Relaxed structures: In0.0625Al0.125Ga0.8125As0.3125P0.6875/In0.125Ga0.875P on Al0.125Ga0.875P(001)

Each layer is strained to the substrate's lattice, and an alloy is one quasirandom cell.

Bulk In0.0625Al0.125Ga0.8125As0.3125P0.6875, strained in its (001) plane (2 Al, 5 As, 13 Ga, 1 In and 11 P atoms), relaxed in r2SCAN+rVV10:
32
Lattice="7.6919 0 0 0 7.6919 0 0 0 11.2304" pbc="T T T"
Ga 7.671 3.865 0.646
Ga 3.859 3.918 0.677
Ga 3.9 7.619 0.716
Ga 7.631 7.67 0.69
As 1.916 3.857 2.103
As 5.771 3.874 2.127
As 1.92 7.68 2.105
P 5.767 7.662 2.13
Ga 5.731 1.882 3.509
Al 1.973 1.924 3.55
Ga 1.917 5.769 3.587
Ga 5.775 5.808 3.555
As 7.688 1.917 4.947
P 3.867 5.777 4.922
P 7.671 5.777 4.924
P 3.861 1.92 4.952
Ga 3.873 3.87 6.308
Ga 7.667 3.912 6.332
Ga 7.672 7.628 6.345
Al 3.867 7.675 6.314
P 1.925 3.951 7.636
P 1.928 7.581 7.634
P 5.77 3.861 7.725
P 5.768 7.677 7.727
In 1.88 1.915 9.075
Ga 5.809 1.924 9.074
Ga 1.926 5.775 9.117
Ga 5.767 5.769 9.116
P 3.852 5.778 10.488
P 7.686 5.776 10.493
As 3.938 1.914 10.581
P 7.593 1.913 10.582

A superlattice of the two layers (3 Al, 9 As, 40 Ga, 5 In and 39 P atoms), relaxed in r2SCAN:
96
Lattice="7.6919 0 0 0 7.6919 0 0 0 33.4715" pbc="T T T"
Ga 0.025 3.866 0.688
Ga 3.824 3.875 0.715
Ga 3.868 7.66 0.712
Ga 7.674 7.673 0.721
As 5.773 3.845 2.116
P 5.764 7.689 2.104
As 1.921 3.872 2.177
As 1.933 7.666 2.159
Ga 5.733 1.878 3.525
Ga 5.768 5.81 3.52
Al 1.974 1.919 3.582
Ga 1.928 5.774 3.644
P 3.891 5.778 4.937
P 7.652 5.777 4.921
P 3.867 1.918 4.969
As 7.685 1.915 4.962
Ga 3.88 3.869 6.318
Ga 7.66 3.915 6.334
Ga 7.664 7.623 6.342
Al 3.874 7.674 6.324
P 1.922 3.953 7.635
P 1.922 7.578 7.625
P 5.773 3.86 7.733
P 5.772 7.676 7.728
In 1.874 1.911 9.07
Ga 5.813 1.918 9.069
Ga 1.92 5.778 9.111
Ga 5.77 5.772 9.112
P 3.851 5.789 10.468
P 7.682 5.775 10.492
As 3.942 1.901 10.563
P 7.587 1.909 10.58
Ga 3.864 3.919 11.854
Ga 7.661 3.863 11.872
Ga 3.903 7.616 11.944
Ga 7.621 7.667 11.919
As 1.939 3.842 13.276
As 5.741 3.881 13.337
As 1.917 7.682 13.319
P 5.762 7.649 13.373
Al 1.987 1.934 14.747
Ga 5.696 1.893 14.717
Ga 1.929 5.744 14.752
Ga 5.753 5.791 14.808
As 7.684 2.013 16.086
P 0.02 5.689 16.085
P 3.846 1.912 16.188
P 3.814 5.774 16.157
Ga 3.831 3.865 17.541
Ga 0.012 3.904 17.577
In 0.029 7.651 17.595
Ga 3.816 7.668 17.557
P 5.76 3.951 18.882
P 1.931 3.852 18.967
P 5.663 7.588 18.967
P 2.027 0.003 19.073
Ga 1.946 1.948 20.385
In 5.758 1.944 20.361
Ga 1.949 5.751 20.385
Ga 5.742 5.75 20.381
P -0.001 5.767 21.729
P 0.091 1.925 21.813
P 3.763 1.935 21.841
P 3.846 5.753 21.772
Ga 0.017 3.864 23.133
Ga 3.834 3.859 23.144
Ga 0.017 7.675 23.133
Ga 3.832 7.677 23.144
P 5.771 0.001 24.494
P 5.76 3.847 24.472
P 1.936 3.859 24.493
P 1.923 7.681 24.515
Ga 1.94 1.94 25.849
Ga 5.753 1.941 25.85
Ga 1.938 5.756 25.847
Ga 5.752 5.754 25.847
P 0.012 5.684 27.147
P 0.003 2.017 27.167
P 3.83 5.77 27.227
P 3.844 1.923 27.251
Ga 0.025 3.865 28.6
Ga 3.827 3.863 28.607
In 0.02 7.685 28.615
Ga 3.826 7.676 28.609
P 5.774 3.936 29.917
P 1.925 3.847 30.023
P 5.671 7.602 30.015
P 2.019 0.006 30.101
Ga 1.948 1.937 31.434
In 5.754 1.95 31.421
Ga 5.754 5.743 31.403
Ga 1.939 5.761 31.422
P 3.854 5.752 32.792
P 7.686 5.775 32.772
P 0.095 1.917 32.863
P 3.759 1.935 32.902
